Relaxed structures: CsAuHgS2

In CsAuHgS2, every S atom was replaced by O, Se or Te. Each began in the structure of CsAuHgS2, and the atoms and the lattice relaxed within its symmetry.

CsAuHgS2 (Cmme), relaxed in PBEsol (VASP) (doubtful: two programs disagree under PBEsol):
{"group": "Cmme", "cell": {"a": 6.712, "b": 13.383, "c": 6.282}, "sites": [["Au", "4d", 0, 0, 0.5], ["Cs", "4g", 0, 0.25, 0.7414], ["Hg", "4a", 0.25, 0, 0], ["S", "8m", 0, 0.1085, 0.217]]}

CsAuHgS2 (Cmme), relaxed in WC (SIESTA):
{"group": "Cmme", "cell": {"a": 6.402, "b": 13.555, "c": 6.071}, "sites": [["Au", "4d", 0, 0, 0.5], ["Cs", "4g", 0, 0.25, 0.7345], ["Hg", "4a", 0.25, 0, 0], ["S", "8m", 0, 0.1173, 0.2178]]}

CsAuHgO2 (Cmme), unstable to distortion according to a learned potential, relaxed in PBEsol (VASP):
{"group": "Cmme", "cell": {"a": 6.719, "b": 13.066, "c": 4.947}, "sites": [["Au", "4d", 0, 0, 0.5], ["Cs", "4g", 0, 0.25, 0.7474], ["Hg", "4a", 0.25, 0, 0], ["O", "8m", 0, 0.1019, 0.1913]]}

CsAuHgSe2 (Cmme), relaxed in PBEsol (VASP):
{"group": "Cmme", "cell": {"a": 6.78, "b": 13.581, "c": 6.651}, "sites": [["Au", "4d", 0, 0, 0.5], ["Cs", "4g", 0, 0.25, 0.7388], ["Hg", "4a", 0.25, 0, 0], ["Se", "8m", 0, 0.113, 0.2198]]}

CsAuHgTe2 (Cmme), relaxed in PBEsol (VASP):
{"group": "Cmme", "cell": {"a": 7.022, "b": 14.277, "c": 7.177}, "sites": [["Au", "4d", 0, 0, 0.5], ["Cs", "4g", 0, 0.25, 0.2625], ["Hg", "4a", 0.25, 0, 0], ["Te", "8m", 0, 0.1133, 0.7777]]}

CsAuHgTe2 (Cmme), relaxed in WC (SIESTA) (doubtful: it relaxed to a cell whose proportions differ from the given one's by over 8%):
{"group": "Cmme", "cell": {"a": 6.583, "b": 14.741, "c": 6.797}, "sites": [["Au", "4d", 0, 0, 0.5], ["Cs", "4g", 0, 0.25, 0.2656], ["Hg", "4a", 0.25, 0, 0], ["Te", "8m", 0, 0.1225, 0.7759]]}

CsAuHgSe2 (Cmme), held on the lattice of CsAuHgS2, relaxed in r2SCAN (VASP):
{"group": "Cmme", "cell": {"a": 6.83, "b": 13.722, "c": 6.308}, "sites": [["Au", "4d", 0, 0, 0.5], ["Cs", "4g", 0, 0.25, 0.7298], ["Hg", "4a", 0.25, 0, 0], ["Se", "8m", 0, 0.1178, 0.2165]]}

CsAuHgSe2 (Cmme), held on the lattice of CsAuHgS2, relaxed in PBEsol (VASP):
{"group": "Cmme", "cell": {"a": 6.712, "b": 13.382, "c": 6.282}, "sites": [["Au", "4d", 0, 0, 0.5], ["Cs", "4g", 0, 0.25, 0.7318], ["Hg", "4a", 0.25, 0, 0], ["Se", "8m", 0, 0.1208, 0.2175]]}
